Relaxed point defects in Bi2Pd3S6 (P-3m1)

Each is one defect in a periodic cell, named by the atoms that it adds and removes. Nearby atoms may have rearranged, and its site needn't be the most stable one. Unless it was free, the lattice is the bulk crystal's, which may come from another functional.

One S vacancy (Bi12Pd18S35, charge -2), relaxed in r2SCAN:
65
Lattice="0 0 10.5947 11.006 6.3543 0 0 12.7086 0" pbc="T T T"
Pd 7.261 6.341 0.019
Pd 0.209 6.394 0
Pd 5.498 9.539 0.05
Pd 1.843 9.579 0.022
Pd 3.699 12.711 0.022
Pd 5.512 15.876 0.02
Pd 9.177 15.885 0.054
S 0.051 2.282 1.241
S 1.746 5.122 1.25
S 9.005 5.242 1.216
S 5.398 11.59 1.25
S 7.338 14.978 1.248
S 5.592 5.191 1.266
S 3.65 8.652 1.255
S 1.987 11.61 1.253
Bi 10.223 11.04 1.954
Bi 0.06 8.324 2.292
Bi 7.463 8.451 2.277
Bi 3.525 2.227 2.451
Bi 7.343 4.241 2.991
Bi 3.695 10.613 3.002
S 0.028 10.362 4.02
S 7.417 10.425 4.05
S 1.698 7.408 4.129
S 5.705 7.495 4.05
S 9.125 7.524 4.093
S 9.308 13.772 4.064
S 5.303 13.903 4.11
S 1.904 1.164 4.195
S 3.632 4.132 4.227
Pd 5.541 9.545 5.229
Pd 9.189 15.846 5.218
Pd 5.518 3.217 5.345
Pd 7.416 6.376 5.259
Pd 1.838 9.476 5.271
Pd 3.638 12.71 5.318
Pd 1.777 3.21 5.432
Pd 9.208 9.546 5.355
Pd 10.982 12.664 5.359
S 9.132 17.885 6.397
S 5.729 5.269 6.534
S 3.721 8.622 6.451
S 1.959 11.512 6.509
S 5.377 11.572 6.482
S 7.381 14.999 6.509
S 1.638 5.223 6.622
S 10.978 8.667 6.632
S 9.281 11.567 6.574
Bi 7.281 8.511 7.636
Bi 3.681 14.812 7.618
Bi 10.962 14.801 7.665
Bi 3.682 10.541 8.237
Bi 7.475 17.02 8.245
Bi 10.922 10.632 8.443
S 8.91 7.216 9.178
S 1.881 7.672 9.216
S 3.707 4.062 9.367
S 5.571 7.514 9.418
S 2.001 13.793 9.369
S 5.392 13.843 9.397
S 10.988 16.799 9.412
S 7.368 10.408 9.467
S 9.364 13.807 9.511
Pd 1.863 3.139 10.576
Pd 9.208 9.339 10.566

One S vacancy (Bi12Pd18S35, charge -1, atomic moments summing to 0.7 μB), relaxed in r2SCAN:
65
Lattice="0 0 10.5947 11.006 6.3543 0 0 12.7086 0" pbc="T T T"
Pd 5.531 9.537 0.026
Pd 1.865 9.574 0.013
Pd 3.7 12.724 0.002
Pd 5.506 15.877 0.001
Pd 9.185 15.864 0.034
S 0.021 2.304 1.243
S 5.61 5.198 1.24
S 9.023 5.217 1.2
S 3.687 8.654 1.239
S 2 11.611 1.239
S 5.416 11.597 1.209
S 7.333 14.965 1.22
S 1.705 5.148 1.274
Bi 10.29 10.992 2.132
Bi 0.067 8.41 2.321
Bi 7.411 8.428 2.329
Bi 3.54 2.192 2.431
Bi 3.724 10.628 2.97
Bi 7.346 16.931 2.964
S 1.717 7.457 4.125
S 5.675 7.473 4.083
S 9.089 7.493 4.12
S 0.025 10.404 4.06
S 7.384 10.417 4.065
S 9.322 13.805 4.054
S 5.314 13.876 4.091
S 1.911 1.151 4.183
S 3.641 4.117 4.185
Pd 5.507 3.191 5.325
Pd 7.38 6.348 5.299
Pd 1.846 9.511 5.296
Pd 5.523 9.531 5.261
Pd 9.201 9.543 5.341
Pd 3.644 12.708 5.321
Pd 11.002 12.684 5.33
Pd 9.187 15.856 5.256
Pd 1.786 3.207 5.395
S 5.682 5.226 6.539
S 3.699 8.628 6.495
S 1.967 11.541 6.535
S 5.383 11.568 6.484
S 9.295 11.579 6.53
S 7.364 14.969 6.495
S 9.082 17.885 6.476
S 1.661 5.232 6.579
S 10.986 8.668 6.596
Bi 3.647 2.125 7.608
Bi 7.31 8.491 7.615
Bi 10.986 14.799 7.659
Bi 3.7 10.579 8.26
Bi 7.394 16.933 8.26
Bi 10.943 10.641 8.373
S 8.978 7.334 9.267
S 1.821 7.599 9.311
S 3.683 4.076 9.378
S 5.61 7.504 9.399
S 0 10.429 9.41
S 7.388 10.419 9.426
S 1.985 13.824 9.384
S 5.381 13.856 9.366
S 9.355 13.788 9.477
Pd 9.226 9.395 10.535
Pd 1.85 3.161 10.589
Pd 0.161 6.341 10.576
Pd 7.298 6.322 10.583

One Pd vacancy (Bi12Pd17S36, charge -2), relaxed in r2SCAN:
65
Lattice="0 0 10.5947 11.006 6.3543 0 0 12.7086 0" pbc="T T T"
Pd 7.4 6.355 0.008
Pd 9.172 15.889 -0.001
Pd 1.854 3.342 0.134
Pd 5.522 3.345 0.16
S 3.642 8.455 1.028
S 9.249 11.571 1.214
S 9.122 17.936 1.204
S 0.001 2.346 1.251
S 1.636 5.381 1.319
S 1.757 11.191 1.321
S 5.538 11.2 1.337
S 7.364 15.049 1.295
S 5.72 5.371 1.366
Bi 3.651 14.507 2.087
Bi 0.158 8.684 2.415
Bi 7.173 8.693 2.409
Bi 3.65 10.38 2.846
Bi 7.436 4.312 3.029
Bi 10.962 10.653 3.008
S 3.645 3.829 3.771
S 5.356 13.693 3.945
S 1.962 13.674 3.957
S 8.891 7.514 4.086
S 9.448 13.851 4.09
S 1.823 7.652 4.215
S 5.518 7.67 4.212
S 7.33 10.54 4.234
S 0.035 10.516 4.268
Pd 1.844 3.018 5.088
Pd 5.473 15.752 5.071
Pd 0.135 6.345 5.298
Pd 7.208 6.364 5.295
Pd 9.172 9.534 5.299
Pd 3.667 12.711 5.296
Pd 9.177 15.884 5.292
Pd 1.867 9.664 5.518
Pd 5.495 9.69 5.503
S 7.311 14.901 6.314
S 0.009 2.171 6.36
S 1.822 5.037 6.383
S 5.52 5.054 6.377
S 8.903 5.207 6.494
S 9.453 11.556 6.509
S 1.978 11.726 6.643
S 5.374 11.746 6.63
S 3.693 8.884 6.822
Bi 7.376 8.408 7.583
Bi 10.907 14.754 7.567
Bi 3.693 2.343 7.745
Bi 0.161 4.019 8.185
Bi 7.186 16.727 8.173
Bi 3.683 10.919 8.502
S 1.616 7.344 9.231
S 1.805 1.515 9.255
S 5.697 7.332 9.276
S 7.337 10.364 9.338
S 5.596 14.244 9.261
S 10.978 16.729 9.298
S 9.092 7.49 9.375
S 9.216 13.84 9.389
S 3.695 4.265 9.567
Pd 1.816 9.373 10.432
Pd 5.482 9.375 10.456
Pd 9.171 9.53 10.592
Pd 10.94 12.71 10.584

One Bi vacancy (Bi11Pd18S36, charge -3), loosely relaxed in r2SCAN:
65
Lattice="0 0 10.5947 11.006 6.3543 0 0 12.7086 0" pbc="T T T"
Pd 7.28 6.343 0.031
Pd 5.457 9.496 0.036
Pd 1.829 9.597 0.024
Pd 3.73 12.698 0.036
Pd 5.552 15.856 0.026
Pd 9.189 15.955 0.034
S 0.012 2.294 1.036
S 1.748 5.248 0.966
S 9.348 11.575 1.039
S 5.611 5.183 1.271
S 9.023 5.279 1.264
S 3.62 8.625 1.274
S 5.409 11.535 1.265
S 2.002 11.62 1.27
S 7.395 14.994 1.27
Bi 7.589 8.618 2.344
Bi 3.373 2.271 2.359
Bi 10.984 14.495 2.357
Bi 7.346 4.253 3.011
Bi 3.681 10.594 3.011
S 5.774 7.576 3.999
S 5.21 13.935 3.993
S 10.998 16.61 3.991
S 3.555 4.157 4.147
S 1.707 7.361 4.146
S 9.156 7.552 4.134
S 7.455 10.508 4.133
S 1.825 1.19 4.15
S 9.276 13.702 4.154
Pd 7.419 6.397 5.247
Pd 5.578 9.594 5.242
Pd 3.58 12.75 5.243
Pd 9.153 15.797 5.243
Pd 5.432 3.226 5.255
Pd 1.835 9.45 5.255
Pd 1.765 3.207 5.422
Pd 9.224 9.557 5.419
Pd 10.997 12.635 5.417
S 3.744 8.649 6.449
S 5.34 11.647 6.433
S 9.079 17.871 6.437
S 5.688 5.276 6.453
S 1.935 11.522 6.459
S 7.272 14.98 6.458
S 1.694 5.216 6.629
S 9.307 11.561 6.644
S 10.998 8.631 6.65
Bi 7.249 8.423 7.645
Bi 3.713 14.77 7.633
Bi 10.979 14.907 7.627
Bi 3.687 10.611 8.202
Bi 7.359 16.948 8.203
Bi 0.005 4.243 8.467
S 3.789 4.049 9.34
S 1.734 7.623 9.332
S 8.957 7.416 9.352
S 5.559 7.452 9.439
S 7.226 10.407 9.352
S 0.009 10.51 9.415
S 2.036 13.759 9.375
S 5.431 13.822 9.415
S 9.267 13.958 9.372
Pd 1.864 3.174 10.524
Pd 0.02 6.389 10.513
Pd 9.164 9.529 10.535

One Bi vacancy (Bi11Pd18S36, charge -1), loosely relaxed in r2SCAN:
65
Lattice="0 0 10.5947 11.006 6.3543 0 0 12.7086 0" pbc="T T T"
Pd 1.835 9.579 0.008
Pd 3.674 12.74 0.036
Pd 5.538 15.867 0.002
Pd 9.198 15.881 0.042
S 2.053 5.426 0.986
S 9.022 5.248 1.188
S 10.916 9.347 1.229
S 9.877 11.147 1.227
S 5.389 11.55 1.177
S 7.365 14.967 1.248
S 5.629 5.195 1.254
S 3.648 8.639 1.256
S 1.971 11.613 1.25
Bi 3.527 2.231 2.378
Bi 0.029 8.305 2.374
Bi 7.379 8.494 2.4
Bi 3.696 10.624 2.965
Bi 7.367 16.949 2.969
S 5.286 13.883 4.039
S 10.999 16.71 4.038
S 1.88 1.183 4.115
S 5.645 7.495 4.082
S 9.055 7.491 4.126
S 7.345 10.452 4.118
S 9.3 13.756 4.106
S 3.639 4.125 4.162
S 1.722 7.452 4.159
Pd 5.48 3.169 5.306
Pd 7.345 6.324 5.295
Pd 1.815 9.521 5.306
Pd 5.481 9.555 5.29
Pd 3.603 12.733 5.266
Pd 9.161 15.824 5.264
Pd 1.791 3.208 5.361
Pd 0.001 6.311 5.354
Pd 9.175 9.538 5.351
S 5.656 5.196 6.53
S 3.662 8.657 6.529
S 1.925 11.587 6.505
S 5.326 11.611 6.468
S 9.302 11.558 6.543
S 7.328 14.938 6.497
S 9.049 17.871 6.474
S 1.687 5.218 6.578
S 10.985 8.641 6.551
Bi 7.213 8.399 7.529
Bi 3.612 14.787 7.638
Bi 10.947 14.811 7.642
Bi 3.645 10.64 8.258
Bi 10.982 10.589 8.318
Bi 7.364 16.894 8.256
S 3.77 4.078 9.337
S 8.934 7.402 9.264
S 1.749 7.591 9.34
S 7.207 10.393 9.258
S 5.556 7.444 9.382
S 5.371 13.84 9.387
S 11 16.804 9.396
S 1.933 1.192 9.488
S 9.335 13.798 9.486
Pd 9.048 9.464 10.388
Pd 1.889 3.352 10.572
Pd 0.178 6.322 10.569
Pd 7.278 6.335 10.572
Pd 5.458 9.493 10.568

One interstitial Pd atom (Bi12Pd19S36, charge +2, atomic moments summing to 1.8 μB), relaxed in r2SCAN:
67
Lattice="0 0 10.5947 11.006 6.3543 0 0 12.7086 0" pbc="T T T"
Pd 1.827 3.128 0.032
Pd 7.376 6.365 0.033
Pd 5.497 9.528 0.011
Pd 9.179 9.48 0.035
Pd 1.795 9.564 0.037
Pd 3.622 12.726 0.032
Pd 11.001 12.705 0.011
Pd 5.501 15.883 0.008
Pd 9.202 15.913 0.033
S 1.697 5.195 1.204
S 5.657 5.215 1.215
S 3.647 8.648 1.217
S 9.314 11.54 1.214
S 5.348 11.579 1.203
S 7.347 14.998 1.217
S 0.004 2.22 1.299
S 9.082 5.242 1.289
S 1.925 11.601 1.302
Bi 7.29 8.479 2.282
Bi 3.698 14.841 2.281
Bi 10.99 14.782 2.283
Pd -0.001 0 2.645
Bi 7.309 4.219 3.012
Bi 0.013 4.276 3.009
Bi 3.712 10.58 3.01
S 9.079 7.459 3.988
S 1.922 13.816 4.001
S 10.999 16.84 3.991
S 3.656 4.063 4.075
S 1.688 7.517 4.078
S 5.655 7.479 4.089
S 7.356 10.41 4.076
S 5.348 13.842 4.077
S 9.305 13.864 4.088
Pd 1.802 3.145 5.258
Pd 5.501 3.175 5.282
Pd 7.382 6.334 5.262
Pd 0 6.352 5.279
Pd 5.504 9.531 5.28
Pd 9.209 9.495 5.257
Pd 1.823 9.579 5.256
Pd 3.628 12.694 5.258
Pd 9.177 15.931 5.26
S 0.002 2.258 6.508
S 1.718 5.184 6.467
S 5.664 5.239 6.479
S 3.631 8.643 6.476
S 9.3 11.529 6.474
S 1.96 11.577 6.506
S 5.352 11.602 6.468
S 7.37 14.992 6.48
S 9.062 17.937 6.504
Bi 7.32 8.461 7.656
Bi 3.656 14.816 7.657
Bi 10.989 14.813 7.657
Bi 0.014 4.244 8.229
Bi 7.348 4.241 8.231
Bi 3.683 10.598 8.231
S 1.942 1.122 9.383
S 3.632 4.069 9.406
S 1.702 7.529 9.413
S 5.65 7.457 9.418
S 9.044 7.482 9.38
S 7.371 10.416 9.411
S 5.341 13.818 9.407
S 9.283 13.873 9.419
S 11.002 16.798 9.377

One interstitial Pd atom (Bi12Pd19S36, charge +3, atomic moments summing to 0.9 μB), relaxed in r2SCAN:
67
Lattice="0 0 10.5947 11.006 6.3543 0 0 12.7086 0" pbc="T T T"
Pd 1.812 3.097 0.044
Pd 9.168 9.449 0.02
Pd 1.788 9.552 0.011
Pd 3.623 12.72 0.023
Pd 10.966 12.702 0.014
Pd 5.536 3.206 0.057
Pd 7.469 6.398 0.062
Pd 9.273 15.98 0.072
S 1.663 5.18 1.19
S 5.72 5.262 1.233
S 3.64 8.619 1.18
S 9.276 11.518 1.195
S 5.352 11.554 1.173
S 7.406 15.047 1.237
S 10.988 8.558 1.327
S 1.938 11.579 1.295
S 9.147 5.285 1.391
Bi 3.715 14.841 2.214
Bi 0.017 8.396 2.277
Bi 7.263 8.522 2.301
Pd -0.001 -0.001 2.646
Bi 3.741 10.535 2.99
Bi 10.986 10.663 3.015
Bi 7.287 4.218 3.077
S 1.857 13.774 3.901
S 9.066 7.48 3.998
S 0.014 10.501 3.965
S 3.597 4.013 4.053
S 1.727 7.54 4.095
S 5.652 7.505 4.117
S 7.365 10.439 4.112
S 5.282 13.796 4.058
S 9.34 13.88 4.102
Pd 1.731 3.08 5.219
Pd 3.534 12.658 5.228
Pd 5.466 15.852 5.234
Pd 9.189 15.963 5.248
Pd 7.379 6.338 5.268
Pd 0.037 6.358 5.279
Pd 9.217 9.507 5.282
Pd 1.836 9.608 5.27
Pd 5.499 9.561 5.296
S 1.736 5.113 6.437
S 5.641 5.212 6.445
S 7.367 14.991 6.431
S 9.054 5.238 6.511
S 10.985 8.579 6.531
S 3.629 8.662 6.495
S 9.33 11.549 6.487
S 1.908 11.586 6.541
S 5.29 11.653 6.457
Bi 7.343 8.438 7.64
Bi 3.684 2.129 7.694
Bi 10.975 14.831 7.657
Bi 0.029 4.228 8.23
Bi 3.662 10.619 8.245
Bi 7.318 16.929 8.193
S 9.095 7.471 9.345
S 5.714 7.405 9.428
S 1.673 7.511 9.401
S 7.375 10.396 9.39
S 0.02 10.48 9.356
S 1.948 13.821 9.376
S 5.361 13.846 9.441
S 3.635 4.067 9.455
S 9.267 13.947 9.45
Pd 5.507 9.496 10.591

One interstitial Pd atom (Bi12Pd19S36, charge +1, atomic moments summing to 0.9 μB), loosely relaxed in r2SCAN:
67
Lattice="0 0 10.5947 11.006 6.3543 0 0 12.7086 0" pbc="T T T"
Pd 1.822 3.15 0.029
Pd 1.817 9.539 0.014
Pd 9.172 9.5 0.019
Pd 3.652 12.706 0.018
Pd 10.972 12.706 0.005
Pd 5.54 3.206 0.052
Pd 7.412 6.378 0.057
Pd 9.226 15.94 0.063
S 1.676 5.212 1.196
S 3.659 8.606 1.197
S 5.37 11.552 1.182
S 9.277 11.556 1.213
S 5.693 5.251 1.253
S 9.122 5.27 1.33
S 11.004 8.589 1.276
S 1.954 11.58 1.261
S 7.385 15.022 1.255
Bi 3.667 14.818 2.24
Bi 0.01 8.425 2.307
Bi 7.283 8.505 2.321
Pd 0.001 0.001 2.645
Bi 3.72 10.552 2.969
Bi 10.994 10.633 2.986
Bi 7.336 4.24 3.051
S 3.618 4.037 4.036
S 9.05 7.478 4.03
S -0.001 10.472 4.015
S 1.882 13.791 3.963
S 5.31 13.807 4.038
S 1.725 7.504 4.081
S 5.633 7.504 4.108
S 7.344 10.45 4.094
S 9.327 13.847 4.094
Pd 1.778 3.121 5.231
Pd 3.592 12.681 5.235
Pd 5.464 15.852 5.24
Pd 0.029 6.352 5.286
Pd 7.351 6.352 5.273
Pd 9.187 9.519 5.278
Pd 1.829 9.561 5.275
Pd 5.5 9.554 5.299
Pd 9.183 15.908 5.262
S 1.734 5.149 6.46
S 5.631 5.194 6.46
S 9.042 5.219 6.517
S 10.994 8.605 6.511
S 3.645 8.652 6.505
S 1.94 11.573 6.516
S 5.321 11.63 6.474
S 9.328 11.557 6.499
S 7.335 14.981 6.453
Bi 7.337 8.443 7.632
Bi 10.973 14.83 7.646
Bi 3.681 2.127 7.67
Bi 0.029 4.228 8.241
Bi 7.323 16.929 8.215
Bi 3.667 10.615 8.254
S 3.668 4.076 9.431
S 5.683 7.426 9.411
S 1.674 7.501 9.388
S 9.064 7.488 9.372
S 7.356 10.406 9.381
S 0.01 10.453 9.376
S 1.961 13.839 9.369
S 5.372 13.864 9.426
S 9.268 13.912 9.428
Pd 5.502 9.503 10.584

One interstitial Bi atom (Bi13Pd18S36, charge +3), relaxed in r2SCAN:
67
Lattice="0 0 10.5947 11.006 6.3543 0 0 12.7086 0" pbc="T T T"
Pd 1.88 3.191 0.002
Pd 7.295 6.39 0.006
Pd 1.827 9.47 0.008
Pd 9.115 9.552 0.008
Pd 3.704 12.741 0.003
Pd 9.183 15.83 0.006
S 1.731 5.249 1.197
S 5.605 5.215 1.213
S 8.938 5.159 1.187
S 3.686 8.595 1.217
S 10.999 8.754 1.201
S 2.075 11.502 1.201
S 5.412 11.582 1.195
S 9.289 11.601 1.215
S 7.321 14.948 1.212
Bi 7.189 8.527 2.284
Bi 10.989 14.671 2.286
Bi 3.782 14.891 2.284
Bi 11.003 6.352 2.646
Bi 0.017 4.389 3.009
Bi 3.809 10.529 3.009
Bi 7.222 16.873 3.008
S 3.684 4.108 4.079
S 1.717 7.458 4.076
S 5.589 7.475 4.098
S 8.925 7.558 4.092
S 0.005 10.305 4.091
S 7.316 10.462 4.075
S 5.402 13.844 4.08
S 9.273 13.811 4.095
S 2.064 13.899 4.101
Pd 1.822 3.227 5.283
Pd 5.497 3.173 5.305
Pd 7.297 6.315 5.291
Pd 0 6.363 5.305
Pd 1.888 9.506 5.285
Pd 5.512 9.522 5.307
Pd 9.177 9.59 5.285
Pd 3.709 12.671 5.284
Pd 9.123 15.869 5.292
S 1.717 5.237 6.511
S 5.623 5.212 6.524
S 3.681 8.611 6.526
S 11.001 8.664 6.481
S 2.001 11.548 6.481
S 5.398 11.574 6.511
S 9.298 11.591 6.521
S 7.328 14.97 6.523
S 9.021 17.916 6.478
Bi 3.656 2.11 7.632
Bi 7.314 8.463 7.638
Bi 10.994 14.806 7.636
Bi 0.01 4.251 8.247
Bi 3.687 10.594 8.248
Bi 7.347 16.948 8.252
S 1.982 1.145 9.408
S 3.676 4.087 9.364
S 1.707 7.47 9.364
S 5.603 7.484 9.375
S 9.004 7.511 9.405
S 0.003 10.394 9.403
S 7.321 10.447 9.362
S 5.378 13.847 9.364
S 9.286 13.82 9.373
Pd 0 6.344 10.581
Pd 5.49 9.536 10.579
Pd 5.509 15.887 10.581

S in place of one Bi atom (Bi11Pd18S37, charge +1), loosely relaxed in r2SCAN:
66
Lattice="0 0 10.5947 11.006 6.3543 0 0 12.7086 0" pbc="T T T"
S 5.634 5.203 1.187
S 9.043 5.234 1.177
S 3.656 8.628 1.188
S 1.976 11.586 1.187
S 5.387 11.568 1.18
S 7.352 14.977 1.188
S 0.009 2.425 1.29
S 1.579 5.147 1.28
S 9.445 11.498 1.285
S 0.01 4.24 2.358
Bi 7.259 8.422 2.42
Bi 3.721 14.78 2.423
Bi 10.995 14.887 2.424
Bi 3.678 10.598 2.923
Bi 7.353 16.947 2.921
S 3.715 4.053 4.115
S 5.564 7.444 4.142
S 1.701 7.541 4.118
S 8.991 7.457 4.116
S 7.288 10.405 4.115
S 0.001 10.5 4.128
S 2.002 13.804 4.126
S 5.431 13.808 4.128
S 9.289 13.892 4.127
Pd 1.838 3.17 5.29
Pd 7.297 6.324 5.346
Pd 5.458 9.504 5.345
Pd 9.168 9.525 5.285
Pd 1.839 9.576 5.35
Pd 3.71 12.677 5.345
Pd 11.004 12.708 5.288
Pd 5.548 15.863 5.345
Pd 9.166 15.933 5.347
S 1.703 5.215 6.45
S -0.001 2.28 6.464
S 9.314 11.562 6.461
S 5.615 5.179 6.569
S 9.029 5.259 6.558
S 3.628 8.622 6.571
S 5.403 11.537 6.557
S 1.991 11.603 6.569
S 7.376 14.982 6.571
Bi 3.693 14.801 7.549
Bi 10.997 14.851 7.548
Bi 7.303 8.449 7.552
Bi 0.013 4.243 8.179
Bi 7.35 4.246 8.319
Bi 3.681 10.595 8.32
S 0 10.45 9.348
S 5.387 13.835 9.349
S 1.987 1.157 9.376
S 3.667 4.048 9.362
S 1.675 7.506 9.363
S 5.614 7.478 9.359
S 9.015 7.511 9.372
S 7.346 10.402 9.371
S 9.331 13.849 9.375
Pd 1.875 3.16 10.554
Pd 0.007 6.399 10.554
Pd 7.322 6.371 10.57
Pd 1.815 9.541 10.568
Pd 5.508 9.513 10.569
Pd 9.136 9.507 10.557
Pd 3.688 12.725 10.566
Pd 5.504 15.864 10.563
Pd 9.193 15.892 10.565

Pd in place of one Bi atom (Bi11Pd19S36, charge -1), relaxed in r2SCAN:
66
Lattice="0 0 10.5947 11.006 6.3543 0 0 12.7086 0" pbc="T T T"
Pd 7.379 6.348 0.016
Pd 5.52 9.569 0.018
Pd 1.787 3.195 0.064
Pd 11 12.663 0.06
Pd 9.276 9.598 0.227
S 5.654 5.212 1.196
S 3.677 8.643 1.2
S 1.941 11.545 1.17
S 5.336 11.621 1.192
S 7.308 14.969 1.166
S 9.066 17.871 1.191
S 0.055 2.323 1.398
S 1.431 5.065 1.427
S 9.384 11.601 1.403
Bi 3.621 2.13 2.323
Bi 7.337 8.469 2.252
Bi 10.993 14.787 2.325
Bi 3.657 10.618 2.949
Bi 7.354 16.918 2.944
Pd 10.956 10.559 2.958
S 9.04 7.483 3.995
S 7.334 10.438 3.993
S 3.66 4.085 4.063
S 1.698 7.485 4.065
S 5.643 7.496 4.054
S 0.019 10.425 4.068
S 1.976 13.806 4.074
S 5.366 13.87 4.064
S 9.275 13.878 4.074
Pd 1.769 3.191 5.19
Pd 7.35 6.385 5.244
Pd 5.538 9.528 5.248
Pd 9.212 9.551 5.15
Pd 10.983 12.644 5.189
Pd 5.494 3.194 5.283
Pd 1.845 9.518 5.285
Pd 3.696 12.71 5.281
Pd 9.182 15.913 5.284
S 1.664 5.198 6.404
S 10.98 8.637 6.415
S 9.299 11.542 6.411
S 5.645 5.249 6.484
S 9.057 5.271 6.481
S 3.701 8.62 6.486
S 2.005 11.562 6.507
S 5.425 11.568 6.473
S 7.343 15.016 6.506
Bi 3.589 2.174 7.624
Bi 0.014 8.378 7.617
Bi 7.423 8.523 7.726
Bi 7.363 4.292 8.221
Bi 3.737 10.588 8.219
Bi 10.999 10.59 8.182
S 5.301 13.87 9.336
S 11.001 16.721 9.333
S 1.91 1.173 9.391
S 3.61 4.123 9.403
S 1.71 7.418 9.398
S 5.696 7.524 9.403
S 9.311 13.78 9.382
S 9.109 7.552 9.491
S 7.419 10.474 9.485
Pd 5.476 3.186 10.572
Pd 1.832 9.498 10.572
Pd 3.622 12.723 10.566
Pd 9.167 15.839 10.561

Bi in place of one S atom (Bi13Pd18S35, charge -1), loosely relaxed in r2SCAN:
66
Lattice="0 0 10.5947 11.006 6.3543 0 0 12.7086 0" pbc="T T T"
Pd 7.302 6.287 0.019
Pd 3.675 12.731 0.025
Pd 5.505 15.856 0.018
S 9.053 5.229 1.245
S 1.636 5.282 1.155
S 3.656 8.618 1.248
S 10.893 8.713 1.187
S 5.384 11.544 1.186
Bi 8.928 11.782 1.233
S 7.385 14.985 1.196
S 5.617 5.161 1.28
S 1.989 11.607 1.265
Bi 0.1 8.398 2.316
Bi 7.4 8.402 2.278
Bi 3.547 2.174 2.419
Bi 0.065 4.251 3.017
Bi 3.709 10.589 2.985
Bi 7.373 16.918 2.991
S 7.388 10.413 4.003
S 1.746 7.439 4.133
S 5.666 7.468 4.058
S 9.084 7.495 4.086
S 0.062 10.392 4.066
S 9.35 13.81 4.063
S 5.328 13.87 4.06
S 1.917 1.145 4.193
S 3.619 4.093 4.204
Pd 5.549 9.535 5.233
Pd 9.204 15.859 5.24
Pd 5.503 3.176 5.31
Pd 7.379 6.337 5.262
Pd 1.894 9.503 5.3
Pd 9.168 9.526 5.33
Pd 3.671 12.701 5.299
Pd 1.764 3.191 5.418
Pd 0.005 6.346 5.359
S 9.093 17.895 6.446
S 5.689 5.215 6.517
S 3.759 8.627 6.505
S 2.006 11.543 6.53
S 5.415 11.578 6.451
S 9.277 11.576 6.531
S 7.369 14.972 6.468
S 1.644 5.229 6.627
S 10.933 8.646 6.619
Bi 3.6 2.122 7.638
Bi 7.264 8.34 7.594
Bi 0.054 8.545 7.581
Bi 3.755 10.584 8.249
Bi 7.422 16.933 8.235
Bi 10.895 10.634 8.411
S 8.964 7.248 9.241
S 1.869 7.668 9.225
S 7.237 10.364 9.274
S 9.311 13.941 9.31
S 1.946 1.135 9.435
S 3.669 4.06 9.42
S 5.583 7.415 9.418
S 0.035 10.492 9.383
S 5.358 13.847 9.374
Pd 0.046 6.507 10.512
Pd 9.042 9.421 10.513
Pd 1.781 3.207 10.591
Pd 5.477 9.477 10.591
Pd 1.869 9.59 10.592
Pd 9.215 15.922 10.592

Bi in place of one Pd atom (Bi13Pd17S36, charge +1), loosely relaxed in r2SCAN:
66
Lattice="0 0 10.5947 11.006 6.3543 0 0 12.7086 0" pbc="T T T"
Pd 1.826 3.282 0.032
Pd 0.005 6.388 0.029
Pd 7.328 6.387 0.007
Pd 5.524 9.549 0.011
Pd 9.197 9.566 0.009
Pd 9.152 15.926 0.007
Pd 5.498 3.305 0.054
S 0.023 2.319 1.233
S 9.045 5.264 1.203
S 3.68 8.623 1.183
S 9.319 11.6 1.227
S 7.313 15.055 1.237
S 1.703 5.287 1.263
S 5.638 5.3 1.282
S 1.78 11.42 1.442
S 5.573 11.436 1.468
Bi 7.428 8.463 2.307
Bi 10.922 14.866 2.314
Bi 3.618 14.773 2.378
Bi 7.369 4.303 2.996
Bi 11.003 10.631 3.001
Bi 3.678 10.481 3.063
S 3.637 4.063 4.032
S 5.692 7.437 4.004
S 1.645 7.454 3.995
S 9.09 7.486 4.1
S 7.373 10.408 4.072
S 5.345 13.835 4.104
S 9.255 13.849 4.077
S 10.982 16.774 4.136
S 1.949 13.818 4.157
Pd 5.543 9.444 5.226
Pd 1.821 3.186 5.297
Pd 5.485 3.194 5.257
Pd 7.372 6.357 5.292
Pd 1.815 9.439 5.253
Pd 9.19 9.53 5.309
Pd 3.672 12.666 5.317
Pd 10.969 12.724 5.269
Pd 9.149 15.878 5.306
S 3.687 8.438 6.334
S 0.007 2.294 6.547
S 1.694 5.25 6.471
S 5.64 5.231 6.48
S 1.992 11.465 6.507
S 5.383 11.476 6.475
S 9.286 11.59 6.513
S 7.302 14.986 6.466
S 9.05 17.921 6.526
Bi 7.376 8.484 7.646
Bi 3.669 2.276 7.651
Bi 10.945 14.82 7.655
Bi 3.701 10.325 8.09
Bi 0.008 4.278 8.245
Bi 7.322 16.924 8.236
S 1.808 1.349 9.244
S 5.528 14.077 9.289
S 3.66 4.202 9.433
S 1.7 7.508 9.361
S 5.627 7.52 9.373
S 9.05 7.514 9.396
S 7.356 10.46 9.389
S 9.272 13.86 9.42
S 11.004 16.802 9.379
Bi 3.683 12.437 10.404
Pd 1.845 9.545 10.58
